Relaxed structures from a DFT study of an adlayer of CH on Si-terminated MnP-type RhSi(011) (axes b < a < c)

They can include metastable forms and reference structures, such as a clean host or a free molecule. Learned potentials proposed many of the starting structures, and made any amorphous part.

A slab (C8H8Rh48Si48), relaxed in rev-vdW-DF2 with the first 48 atoms held:
112
Lattice="13.2151 0 0 -5.5688 11.9845 0 0 0 22.5" pbc="T T F"
Si 12.645 1.027 6
Si 5.431 1.414 6
Si 7.949 4.023 6
Si 0.735 4.41 6
Si 3.253 7.019 6
Si 9.255 7.406 6
Si -1.443 10.016 6
Si 4.559 10.403 6
Rh 10.353 0.718 6.726
Rh 1.421 2.201 6.726
Rh 5.657 3.714 6.726
Rh 9.94 5.197 6.726
Rh 0.961 6.71 6.726
Rh 5.244 8.194 6.726
Rh -3.735 9.707 6.726
Rh 0.548 11.19 6.726
Rh 3.475 0.243 6.992
Rh 7.711 1.756 6.992
Rh -1.221 3.239 6.992
Rh 3.015 4.752 6.992
Rh 7.298 6.235 6.992
Rh -1.681 7.748 6.992
Rh 2.602 9.231 6.992
Rh 6.838 10.744 6.992
Si 3.701 2.543 7.718
Si 9.702 2.93 7.718
Si -0.995 5.539 7.718
Si 5.006 5.926 7.718
Si 7.524 8.535 7.718
Si 0.31 8.922 7.718
Si 2.828 11.531 7.718
Si -4.386 11.918 7.718
Si 0.161 2.173 8.795
Si 6.162 2.559 8.795
Si 8.68 5.169 8.795
Si 1.466 5.556 8.795
Si 3.984 8.165 8.795
Si -3.23 8.552 8.795
Si -0.712 11.161 8.795
Si 5.289 11.548 8.795
Rh 6.848 0.35 9.521
Rh 11.084 1.863 9.521
Rh 2.152 3.346 9.521
Rh 6.388 4.859 9.521
Rh -2.544 6.343 9.521
Rh 1.692 7.856 9.521
Rh 5.975 9.339 9.521
Rh -3.004 10.852 9.521
Rh 4.207 1.356 9.713
Rh -0.957 8.908 9.747
Rh 3.378 10.387 9.742
Rh 7.564 11.931 9.742
Rh 8.437 2.938 9.759
Rh -0.463 4.402 9.771
Rh 3.75 5.928 9.756
Rh 8.063 7.378 9.773
Si 4.426 3.726 10.396
Si 8.266 9.714 10.393
Si 1.075 10.078 10.444
Si 9.093 0.77 10.472
Si 1.93 1.075 10.502
Si 10.447 4.062 10.481
Si -0.268 6.701 10.485
Si 5.78 7.022 10.507
Si 2.307 6.735 11.64
Si 4.782 9.287 11.619
Si -2.457 9.718 11.626
Si 5.598 0.303 11.675
Si 11.576 0.763 11.688
Si 0.862 3.405 11.661
Si 6.912 3.745 11.734
Si 9.448 6.325 11.663
Rh 2.89 4.519 12.124
Rh 2.466 9.015 12.093
Rh 6.834 10.534 12.135
Rh 7.577 1.492 12.202
Rh -1.424 3.113 12.216
Rh 3.229 0.068 12.276
Rh 4.928 2.51 12.253
Rh 7.133 6.039 12.276
Rh -1.681 7.522 12.26
Rh 4.08 11.443 12.289
Rh 8.777 8.515 12.37
Rh -0.24 10.055 12.366
Rh 0.66 1.137 12.478
Rh 9.238 4.012 12.564
Rh 0.296 5.704 12.586
Rh 4.636 7.058 12.595
Si 6.563 8.314 13.202
Si -4.232 10.859 13.155
Si 2.674 2.281 13.274
Si -2.089 5.179 13.251
Si 0.616 7.998 13.305
C 0.866 11.733 13.382
Si 9.327 1.338 13.725
Si 4.66 4.27 13.736
C 10.521 2.716 13.838
C 5.801 5.692 13.855
C -1.172 6.499 14.023
C 7.691 9.643 13.963
Si 2.261 10.665 13.951
H 5.818 0.187 14.179
C 2.954 3.805 14.303
C 1.965 8.851 14.287
C 3.703 11.665 14.533
H 10.76 3.126 14.829
H 6.061 6.104 14.839
H 2.692 8.269 14.872
H 2.254 4.297 14.988
H -0.969 6.848 15.037
H 7.624 9.782 15.049
H 4.508 11.287 15.174

A slab (C12H12Rh48Si48), relaxed in rev-vdW-DF2 with the first 48 atoms held:
120
Lattice="13.2151 0 0 -5.5688 11.9845 0 0 0 22.5" pbc="T T F"
Si 12.645 1.027 6
Si 5.431 1.414 6
Si 7.949 4.023 6
Si 0.735 4.41 6
Si 3.253 7.019 6
Si 9.255 7.406 6
Si -1.443 10.016 6
Si 4.559 10.403 6
Rh 10.353 0.718 6.726
Rh 1.421 2.201 6.726
Rh 5.657 3.714 6.726
Rh 9.94 5.197 6.726
Rh 0.961 6.71 6.726
Rh 5.244 8.194 6.726
Rh -3.735 9.707 6.726
Rh 0.548 11.19 6.726
Rh 3.475 0.243 6.992
Rh 7.711 1.756 6.992
Rh -1.221 3.239 6.992
Rh 3.015 4.752 6.992
Rh 7.298 6.235 6.992
Rh -1.681 7.748 6.992
Rh 2.602 9.231 6.992
Rh 6.838 10.744 6.992
Si 3.701 2.543 7.718
Si 9.702 2.93 7.718
Si -0.995 5.539 7.718
Si 5.006 5.926 7.718
Si 7.524 8.535 7.718
Si 0.31 8.922 7.718
Si 2.828 11.531 7.718
Si -4.386 11.918 7.718
Si 0.161 2.173 8.795
Si 6.162 2.559 8.795
Si 8.68 5.169 8.795
Si 1.466 5.556 8.795
Si 3.984 8.165 8.795
Si -3.23 8.552 8.795
Si -0.712 11.161 8.795
Si 5.289 11.548 8.795
Rh 6.848 0.35 9.521
Rh 11.084 1.863 9.521
Rh 2.152 3.346 9.521
Rh 6.388 4.859 9.521
Rh -2.544 6.343 9.521
Rh 1.692 7.856 9.521
Rh 5.975 9.339 9.521
Rh -3.004 10.852 9.521
Rh 8.411 2.918 9.715
Rh -0.454 4.388 9.748
Rh 8.08 7.386 9.734
Rh 3.379 10.4 9.749
Rh 7.537 11.881 9.704
Rh 4.233 1.403 9.756
Rh 3.733 5.909 9.761
Rh -0.959 8.887 9.763
Si 1.945 1.097 10.409
Si 5.783 7.082 10.449
Si 1.066 10.095 10.434
Si 9.089 0.761 10.473
Si 10.494 4.072 10.453
Si -0.304 6.67 10.549
Si 8.242 9.723 10.461
Si 4.377 3.707 10.558
Si 11.542 0.646 11.641
Si 6.816 3.728 11.604
Si 2.192 6.712 11.627
Si -2.446 9.622 11.643
Si 5.532 0.43 11.668
Si 0.943 3.333 11.738
Si 9.543 6.185 11.706
Si 4.797 9.26 11.69
Rh 11.836 2.929 12.091
Rh 7.154 6.015 12.092
Rh 2.424 9.037 12.076
Rh -2.327 11.925 12.085
Rh 0.609 1.007 12.241
Rh 7.545 1.51 12.232
Rh 6.809 10.434 12.196
Rh 9.09 3.889 12.311
Rh 8.875 8.404 12.291
Rh -0.226 10.099 12.345
Rh 4.079 11.481 12.332
Rh 2.94 4.527 12.364
Rh 4.45 7.016 12.378
Rh -1.655 7.427 12.368
Rh 4.953 2.705 12.64
Rh 0.287 5.6 12.609
Si 0.621 8.032 13.332
C 5.583 8.651 13.407
C 0.869 11.804 13.358
Si 2.329 1.43 13.68
Si 5.568 4.911 13.713
Si -4.545 10.524 13.7
C 8.4 2.491 13.789
C 3.19 3.046 13.837
Si 10.884 4.286 13.758
C -1.443 5.926 13.835
C 3.914 5.647 13.858
Si 2.282 10.746 13.937
Si 7.098 7.759 13.958
Si 9.817 1.377 14.065
H 5.812 0.234 14.165
C 11.319 2.511 14.237
H 4.975 9.088 14.212
C -3.098 11.629 14.203
C 6.999 5.942 14.304
C 1.976 8.933 14.272
C 8.557 8.808 14.442
C 3.82 11.629 14.546
H 7.761 2.908 14.579
H 3.337 5.953 14.739
H -1.012 2.199 14.805
H 3.412 3.437 14.838
H 7.876 5.46 14.756
H -1.179 6.321 14.828
H 2.724 8.365 14.843
H -2.367 11.227 14.922
H -3.866 8.434 15.105
H 4.575 11.037 15.082

A slab (C12H12Rh48Si48), relaxed in rev-vdW-DF2 with the first 48 atoms held:
120
Lattice="13.2151 0 0 -5.5688 11.9845 0 0 0 22.5" pbc="T T F"
Si 12.645 1.027 6
Si 5.431 1.414 6
Si 7.949 4.023 6
Si 0.735 4.41 6
Si 3.253 7.019 6
Si 9.255 7.406 6
Si -1.443 10.016 6
Si 4.559 10.403 6
Rh 10.353 0.718 6.726
Rh 1.421 2.201 6.726
Rh 5.657 3.714 6.726
Rh 9.94 5.197 6.726
Rh 0.961 6.71 6.726
Rh 5.244 8.194 6.726
Rh -3.735 9.707 6.726
Rh 0.548 11.19 6.726
Rh 3.475 0.243 6.992
Rh 7.711 1.756 6.992
Rh -1.221 3.239 6.992
Rh 3.015 4.752 6.992
Rh 7.298 6.235 6.992
Rh -1.681 7.748 6.992
Rh 2.602 9.231 6.992
Rh 6.838 10.744 6.992
Si 3.701 2.543 7.718
Si 9.702 2.93 7.718
Si -0.995 5.539 7.718
Si 5.006 5.926 7.718
Si 7.524 8.535 7.718
Si 0.31 8.922 7.718
Si 2.828 11.531 7.718
Si -4.386 11.918 7.718
Si 0.161 2.173 8.795
Si 6.162 2.559 8.795
Si 8.68 5.169 8.795
Si 1.466 5.556 8.795
Si 3.984 8.165 8.795
Si -3.23 8.552 8.795
Si -0.712 11.161 8.795
Si 5.289 11.548 8.795
Rh 6.848 0.35 9.521
Rh 11.084 1.863 9.521
Rh 2.152 3.346 9.521
Rh 6.388 4.859 9.521
Rh -2.544 6.343 9.521
Rh 1.692 7.856 9.521
Rh 5.975 9.339 9.521
Rh -3.004 10.852 9.521
Rh 8.442 2.935 9.737
Rh -0.448 4.39 9.746
Rh 8.073 7.391 9.739
Rh 3.369 10.381 9.746
Rh 7.538 11.889 9.699
Rh 4.242 1.408 9.763
Rh 3.727 5.913 9.757
Rh -0.958 8.889 9.775
Si 9.078 0.757 10.426
Si 1.954 1.091 10.406
Si 10.475 4.08 10.437
Si 8.226 9.744 10.448
Si 5.768 7.082 10.45
Si 1.07 10.085 10.467
Si 4.408 3.717 10.561
Si -0.32 6.681 10.57
Si 11.563 0.624 11.627
Si 9.503 6.291 11.629
Si -2.452 9.616 11.645
Si 5.565 0.45 11.717
Si 0.981 3.266 11.72
Si 6.936 3.745 11.652
Si 2.136 6.707 11.664
Si 4.755 9.253 11.686
Rh 11.832 2.908 12.015
Rh 7.144 6.031 12.093
Rh 2.386 9.02 12.141
Rh -2.313 11.921 12.077
Rh 7.624 1.559 12.191
Rh 6.768 10.435 12.193
Rh 0.62 0.976 12.251
Rh 8.84 8.47 12.28
Rh 4.079 11.493 12.271
Rh 9.215 4.043 12.386
Rh 2.963 4.514 12.352
Rh 4.418 7.014 12.371
Rh -1.705 7.404 12.42
Rh -0.257 10.095 12.375
Rh 0.235 5.451 12.508
Rh 5.01 2.73 12.634
C 10.294 5.755 13.4
C 5.552 8.678 13.4
C 0.846 11.82 13.383
Si 2.353 1.418 13.682
Si 9.55 1.665 13.659
Si -1.701 4.419 13.709
Si 5.538 4.936 13.711
Si 0.718 8.423 13.701
Si -4.558 10.577 13.696
C 3.224 3.033 13.816
C 3.876 5.652 13.86
C -0.28 6.931 13.92
Si 7.066 7.79 13.956
Si 2.366 10.957 13.976
C 11.102 2.638 14.133
H 5.792 0.253 14.192
H 9.684 6.173 14.209
H 4.959 9.136 14.205
C -3.063 11.62 14.206
C 6.959 5.974 14.306
C 8.516 8.857 14.435
C 3.823 11.978 14.449
C 2.184 9.202 14.454
H 3.272 5.944 14.727
H 11.816 2.082 14.764
H 3.44 3.427 14.818
H 7.807 5.473 14.789
H -0.723 6.664 14.888
H -2.333 11.202 14.916
H 2.946 8.654 15.02
H -3.892 8.485 15.084
H 4.63 11.594 15.09

A slab (C12H12Rh48Si48), relaxed in rev-vdW-DF2 with the first 48 atoms held:
120
Lattice="13.2151 0 0 -5.5688 11.9845 0 0 0 22.5" pbc="T T F"
Si 12.645 1.027 6
Si 5.431 1.414 6
Si 7.949 4.023 6
Si 0.735 4.41 6
Si 3.253 7.019 6
Si 9.255 7.406 6
Si -1.443 10.016 6
Si 4.559 10.403 6
Rh 10.353 0.718 6.726
Rh 1.421 2.201 6.726
Rh 5.657 3.714 6.726
Rh 9.94 5.197 6.726
Rh 0.961 6.71 6.726
Rh 5.244 8.194 6.726
Rh -3.735 9.707 6.726
Rh 0.548 11.19 6.726
Rh 3.475 0.243 6.992
Rh 7.711 1.756 6.992
Rh -1.221 3.239 6.992
Rh 3.015 4.752 6.992
Rh 7.298 6.235 6.992
Rh -1.681 7.748 6.992
Rh 2.602 9.231 6.992
Rh 6.838 10.744 6.992
Si 3.701 2.543 7.718
Si 9.702 2.93 7.718
Si -0.995 5.539 7.718
Si 5.006 5.926 7.718
Si 7.524 8.535 7.718
Si 0.31 8.922 7.718
Si 2.828 11.531 7.718
Si -4.386 11.918 7.718
Si 0.161 2.173 8.795
Si 6.162 2.559 8.795
Si 8.68 5.169 8.795
Si 1.466 5.556 8.795
Si 3.984 8.165 8.795
Si -3.23 8.552 8.795
Si -0.712 11.161 8.795
Si 5.289 11.548 8.795
Rh 6.848 0.35 9.521
Rh 11.084 1.863 9.521
Rh 2.152 3.346 9.521
Rh 6.388 4.859 9.521
Rh -2.544 6.343 9.521
Rh 1.692 7.856 9.521
Rh 5.975 9.339 9.521
Rh -3.004 10.852 9.521
Rh 8.438 2.942 9.745
Rh -0.445 4.388 9.727
Rh 3.727 5.919 9.749
Rh 8.067 7.402 9.717
Rh 7.54 11.863 9.725
Rh 4.247 1.417 9.754
Rh -0.947 8.902 9.784
Rh 3.382 10.41 9.774
Si 1.96 1.086 10.383
Si 5.778 7.09 10.441
Si 9.088 0.771 10.479
Si 10.505 4.086 10.458
Si 1.084 10.087 10.474
Si 4.395 3.718 10.551
Si -0.327 6.689 10.551
Si 8.201 9.688 10.559
Si 11.612 0.6 11.629
Si 6.839 3.751 11.605
Si -2.425 9.65 11.645
Si 5.626 0.471 11.685
Si 1.005 3.282 11.708
Si 9.528 6.31 11.68
Si 2.111 6.74 11.662
Si 4.757 9.325 11.657
Rh -1.331 2.886 11.996
Rh 7.183 6.03 12.047
Rh 3.312 0.002 12.065
Rh 2.394 9.038 12.166
Rh 0.667 0.962 12.261
Rh 7.618 1.603 12.274
Rh 9.112 3.99 12.341
Rh 2.952 4.553 12.336
Rh 4.395 7.039 12.339
Rh 4.126 11.54 12.347
Rh -1.701 7.428 12.43
Rh -0.227 10.138 12.389
Rh 6.809 10.444 12.386
Rh 0.219 5.46 12.477
Rh 8.865 8.528 12.495
Rh 4.971 2.74 12.649
Si -4.151 10.83 13.321
C 10.255 5.693 13.437
C 5.441 8.713 13.389
C 0.929 11.876 13.383
Si 6.919 7.697 13.639
Si 2.417 1.472 13.694
Si -1.699 4.383 13.667
Si 5.487 4.906 13.71
Si 0.703 8.434 13.704
C 8.471 2.622 13.826
C 3.202 3.113 13.838
C 3.855 5.703 13.833
C -0.275 6.926 13.905
Si 2.412 10.947 14
Si 9.909 1.543 14.07
H 5.859 0.309 14.181
C 11.452 2.576 14.189
H 4.876 9.122 14.232
C 6.902 5.941 14.28
H 9.682 6.098 14.279
C -2.84 11.728 14.286
C 2.162 9.2 14.478
H 7.825 3.023 14.618
C 3.959 11.806 14.562
H -0.883 2.176 14.709
H 3.25 6.027 14.687
H 3.395 3.523 14.838
H 7.78 5.521 14.777
H -0.716 6.638 14.868
H -2.077 11.306 14.951
H 2.904 8.64 15.059
H 4.718 11.22 15.097

A slab (C12H12Rh48Si48), relaxed in rev-vdW-DF2 with the first 48 atoms held:
120
Lattice="13.2151 0 0 -5.5688 11.9845 0 0 0 22.5" pbc="T T F"
Si 12.645 1.027 6
Si 5.431 1.414 6
Si 7.949 4.023 6
Si 0.735 4.41 6
Si 3.253 7.019 6
Si 9.255 7.406 6
Si -1.443 10.016 6
Si 4.559 10.403 6
Rh 10.353 0.718 6.726
Rh 1.421 2.201 6.726
Rh 5.657 3.714 6.726
Rh 9.94 5.197 6.726
Rh 0.961 6.71 6.726
Rh 5.244 8.194 6.726
Rh -3.735 9.707 6.726
Rh 0.548 11.19 6.726
Rh 3.475 0.243 6.992
Rh 7.711 1.756 6.992
Rh -1.221 3.239 6.992
Rh 3.015 4.752 6.992
Rh 7.298 6.235 6.992
Rh -1.681 7.748 6.992
Rh 2.602 9.231 6.992
Rh 6.838 10.744 6.992
Si 3.701 2.543 7.718
Si 9.702 2.93 7.718
Si -0.995 5.539 7.718
Si 5.006 5.926 7.718
Si 7.524 8.535 7.718
Si 0.31 8.922 7.718
Si 2.828 11.531 7.718
Si -4.386 11.918 7.718
Si 0.161 2.173 8.795
Si 6.162 2.559 8.795
Si 8.68 5.169 8.795
Si 1.466 5.556 8.795
Si 3.984 8.165 8.795
Si -3.23 8.552 8.795
Si -0.712 11.161 8.795
Si 5.289 11.548 8.795
Rh 6.848 0.35 9.521
Rh 11.084 1.863 9.521
Rh 2.152 3.346 9.521
Rh 6.388 4.859 9.521
Rh -2.544 6.343 9.521
Rh 1.692 7.856 9.521
Rh 5.975 9.339 9.521
Rh -3.004 10.852 9.521
Rh 4.234 1.404 9.73
Rh 3.732 5.899 9.727
Rh 8.07 7.404 9.739
Rh -0.956 8.908 9.743
Rh 3.36 10.379 9.749
Rh 8.457 2.948 9.766
Rh -0.447 4.388 9.78
Rh 7.538 11.873 9.765
Si 9.093 0.768 10.425
Si 1.926 1.09 10.403
Si 5.77 7.077 10.402
Si 4.428 3.696 10.498
Si 10.478 4.085 10.521
Si -0.279 6.726 10.514
Si 1.054 10.082 10.472
Si 8.205 9.69 10.576
Si 6.974 3.7 11.644
Si 2.222 6.682 11.617
Si 4.711 9.306 11.602
Si -2.511 9.692 11.62
Si 5.582 0.384 11.677
Si 11.565 0.676 11.667
Si 0.98 3.346 11.693
Si 9.485 6.4 11.671
Rh 7.169 5.993 12.04
Rh 3.281 0.038 12.075
Rh 2.359 8.977 12.123
Rh 7.57 1.51 12.167
Rh -1.765 7.538 12.23
Rh 0.641 1.032 12.34
Rh 11.789 2.96 12.257
Rh 3.048 4.524 12.253
Rh 4.478 7.063 12.322
Rh 4.046 11.478 12.266
Rh 0.357 5.527 12.44
Rh -0.286 10.069 12.38
Rh 6.688 10.402 12.378
Rh 9.27 4.124 12.536
Rh 4.982 2.691 12.575
Rh 8.789 8.643 12.624
Si 5.298 4.985 13.292
C 5.486 8.743 13.375
C 0.86 11.783 13.363
C 10.268 5.895 13.467
Si -4.019 11.083 13.534
Si 9.29 1.413 13.695
Si 2.481 1.634 13.705
Si 6.871 7.593 13.727
Si 0.497 8.232 13.699
C 10.415 2.826 13.782
C -0.474 3.951 13.757
C 3.318 3.246 13.856
C 7.869 9.975 14.021
Si 2.289 10.779 13.953
H 5.816 0.23 14.169
Si -1.287 5.528 14.157
H 9.574 6.36 14.182
H 4.843 9.135 14.173
C 6.637 5.815 14.27
H 0.246 3.448 14.409
C 0.216 6.559 14.418
C 2.029 9.026 14.365
C -2.635 11.954 14.358
C 3.734 11.768 14.509
H 10.654 3.287 14.75
H 3.576 3.638 14.85
H 7.387 5.273 14.86
H 2.755 8.448 14.954
H 7.432 9.787 15.006
H -1.822 11.585 14.99
H 0.962 6.182 15.136
H 4.548 11.414 15.152

A slab (C16H16Rh48Si48), relaxed in rev-vdW-DF2 with the first 48 atoms held:
128
Lattice="13.2151 0 0 -5.5688 11.9845 0 0 0 22.5" pbc="T T F"
Si 12.645 1.027 6
Si 5.431 1.414 6
Si 7.949 4.023 6
Si 0.735 4.41 6
Si 3.253 7.019 6
Si 9.255 7.406 6
Si -1.443 10.016 6
Si 4.559 10.403 6
Rh 10.353 0.718 6.726
Rh 1.421 2.201 6.726
Rh 5.657 3.714 6.726
Rh 9.94 5.197 6.726
Rh 0.961 6.71 6.726
Rh 5.244 8.194 6.726
Rh -3.735 9.707 6.726
Rh 0.548 11.19 6.726
Rh 3.475 0.243 6.992
Rh 7.711 1.756 6.992
Rh -1.221 3.239 6.992
Rh 3.015 4.752 6.992
Rh 7.298 6.235 6.992
Rh -1.681 7.748 6.992
Rh 2.602 9.231 6.992
Rh 6.838 10.744 6.992
Si 3.701 2.543 7.718
Si 9.702 2.93 7.718
Si -0.995 5.539 7.718
Si 5.006 5.926 7.718
Si 7.524 8.535 7.718
Si 0.31 8.922 7.718
Si 2.828 11.531 7.718
Si -4.386 11.918 7.718
Si 0.161 2.173 8.795
Si 6.162 2.559 8.795
Si 8.68 5.169 8.795
Si 1.466 5.556 8.795
Si 3.984 8.165 8.795
Si -3.23 8.552 8.795
Si -0.712 11.161 8.795
Si 5.289 11.548 8.795
Rh 6.848 0.35 9.521
Rh 11.084 1.863 9.521
Rh 2.152 3.346 9.521
Rh 6.388 4.859 9.521
Rh -2.544 6.343 9.521
Rh 1.692 7.856 9.521
Rh 5.975 9.339 9.521
Rh -3.004 10.852 9.521
Rh -0.457 4.389 9.741
Rh 3.763 5.879 9.742
Rh -0.948 8.934 9.739
Rh 3.362 10.366 9.73
Rh 4.219 1.399 9.754
Rh 8.452 2.935 9.769
Rh 8.077 7.406 9.758
Rh 7.565 11.913 9.761
Si -0.305 6.744 10.405
Si 9.059 0.748 10.451
Si 1.883 1.105 10.545
Si 10.472 4.06 10.547
Si 5.775 7.067 10.457
Si 8.218 9.745 10.459
Si 1.095 10.09 10.484
Si 4.448 3.659 10.58
Si 11.473 0.614 11.508
Si 6.894 3.705 11.606
Si 9.483 6.325 11.64
Si 2.331 6.702 11.558
Si -2.539 9.712 11.583
Si 5.624 0.355 11.722
Si 4.74 9.167 11.662
Si 1.009 3.225 11.768
Rh 3.271 0.008 12.075
Rh 7.171 5.986 12.088
Rh 2.385 8.937 12.124
Rh -1.357 3.072 12.212
Rh 0.463 5.505 12.197
Rh -1.711 7.53 12.208
Rh 6.692 10.368 12.219
Rh 7.669 1.535 12.275
Rh 3.03 4.519 12.29
Rh 8.832 8.522 12.337
Rh 4.037 11.377 12.259
Rh 4.502 6.945 12.444
Rh -0.307 9.995 12.368
Rh 9.153 3.999 12.524
Rh 0.264 0.923 12.677
Rh 5.075 2.635 12.77
C 10.32 5.853 13.341
C 5.664 8.619 13.381
C 0.872 11.645 13.396
C 1.511 2.505 13.506
Si -1.3 5.021 13.585
Si 5.601 4.856 13.691
C 11.873 1.711 13.844
C 8.85 2.359 13.753
C -0.942 8.586 13.788
Si 10.1 1.034 13.925
C 3.918 5.476 13.878
C 7.45 11.303 13.876
Si 2.915 1.369 13.962
Si 7.149 7.685 13.991
Si -4.216 10.367 14.047
Si 2.281 10.57 13.955
Si 0.575 7.652 14.088
H 5.868 0.138 14.206
H 9.772 6.262 14.195
H 5.058 9.052 14.189
C -2.731 11.5 14.21
H 1.03 3.059 14.325
C 7.023 5.861 14.315
C 2.075 8.726 14.309
C 0.232 5.848 14.373
C 4.31 2.385 14.55
C 3.861 11.389 14.498
H 8.306 2.796 14.612
C 8.646 8.627 14.574
H -1.643 8.923 14.561
H -1.832 11.092 14.694
H 6.758 11.385 14.723
H -0.945 2.101 14.796
H 7.886 5.361 14.777
H 3.301 5.708 14.756
H 2.945 8.255 14.792
H 0.952 5.239 14.936
H 4.576 10.723 15.002
H 9.42 8.065 15.113
H 4.377 2.989 15.462

A slab (C16H16Rh48Si48), relaxed in rev-vdW-DF2 with the first 48 atoms held:
128
Lattice="13.2151 0 0 -5.5688 11.9845 0 0 0 22.5" pbc="T T F"
Si 12.645 1.027 6
Si 5.431 1.414 6
Si 7.949 4.023 6
Si 0.735 4.41 6
Si 3.253 7.019 6
Si 9.255 7.406 6
Si -1.443 10.016 6
Si 4.559 10.403 6
Rh 10.353 0.718 6.726
Rh 1.421 2.201 6.726
Rh 5.657 3.714 6.726
Rh 9.94 5.197 6.726
Rh 0.961 6.71 6.726
Rh 5.244 8.194 6.726
Rh -3.735 9.707 6.726
Rh 0.548 11.19 6.726
Rh 3.475 0.243 6.992
Rh 7.711 1.756 6.992
Rh -1.221 3.239 6.992
Rh 3.015 4.752 6.992
Rh 7.298 6.235 6.992
Rh -1.681 7.748 6.992
Rh 2.602 9.231 6.992
Rh 6.838 10.744 6.992
Si 3.701 2.543 7.718
Si 9.702 2.93 7.718
Si -0.995 5.539 7.718
Si 5.006 5.926 7.718
Si 7.524 8.535 7.718
Si 0.31 8.922 7.718
Si 2.828 11.531 7.718
Si -4.386 11.918 7.718
Si 0.161 2.173 8.795
Si 6.162 2.559 8.795
Si 8.68 5.169 8.795
Si 1.466 5.556 8.795
Si 3.984 8.165 8.795
Si -3.23 8.552 8.795
Si -0.712 11.161 8.795
Si 5.289 11.548 8.795
Rh 6.848 0.35 9.521
Rh 11.084 1.863 9.521
Rh 2.152 3.346 9.521
Rh 6.388 4.859 9.521
Rh -2.544 6.343 9.521
Rh 1.692 7.856 9.521
Rh 5.975 9.339 9.521
Rh -3.004 10.852 9.521
Rh 8.44 2.936 9.723
Rh -0.429 4.404 9.748
Rh 8.073 7.403 9.741
Rh 7.547 11.904 9.741
Rh 4.246 1.413 9.755
Rh 3.751 5.922 9.77
Rh -0.94 8.892 9.772
Rh 3.335 10.381 9.804
Si 1.951 1.063 10.433
Si 10.522 4.074 10.434
Si 9.093 0.746 10.476
Si 4.41 3.702 10.543
Si -0.256 6.708 10.482
Si 5.776 7.12 10.469
Si 8.225 9.745 10.49
Si 1.04 10.015 10.703
Si 11.494 0.656 11.613
Si 0.977 3.231 11.635
Si 6.855 3.78 11.57
Si 2.231 6.742 11.572
Si -2.416 9.599 11.58
Si 5.598 0.352 11.671
Si 9.454 6.184 11.66
Si 4.688 9.313 11.693
Rh -1.336 2.922 12.037
Rh 7.133 6.047 12.108
Rh -2.245 11.947 12.091
Rh 7.604 1.65 12.206
Rh -1.805 7.329 12.195
Rh 9.112 3.938 12.291
Rh 3.012 4.472 12.335
Rh 8.838 8.437 12.297
Rh 6.766 10.461 12.27
Rh 0.591 0.874 12.379
Rh 0.354 5.392 12.374
Rh 4.47 7.077 12.399
Rh 4.016 11.515 12.399
Rh 2.251 9.062 12.491
Rh 5.026 2.684 12.658
Rh -0.424 10.204 13.194
Si 2.507 1.757 13.305
C 1.49 7.208 13.306
C 6.396 0.314 13.428
C 10.272 5.564 13.365
C 5.637 8.727 13.396
Si 5.67 4.836 13.707
C 8.436 2.64 13.796
C 4.045 5.615 13.802
C 7.882 11.321 13.761
C 3.361 3.168 13.937
Si -1.627 4.383 13.905
Si 9.877 1.553 14.044
H 2.215 6.786 14.008
Si 7.095 7.732 13.977
C -1.229 8.479 13.975
Si -3.935 10.154 13.966
C -2.205 10.983 13.979
Si 2.227 11.232 14.025
Si -0.147 7.059 14.077
H 5.806 0.793 14.231
C 11.438 2.541 14.181
H 9.707 6.023 14.187
H 5.036 9.171 14.205
C 1.332 9.674 14.247
C 7.006 5.919 14.34
H 7.781 2.985 14.609
C -0.21 5.302 14.586
C 8.658 8.527 14.554
H 7.31 11.716 14.618
C 3.833 11.874 14.643
H -0.922 2.086 14.705
H 3.519 5.824 14.743
H -2.052 8.571 14.685
H 7.909 5.478 14.777
H 3.52 3.552 14.944
H -2.008 11.608 14.872
H 9.338 7.839 15.074
H 1.291 8.982 15.095
H 0.586 4.854 15.192
H 4.51 11.237 15.227
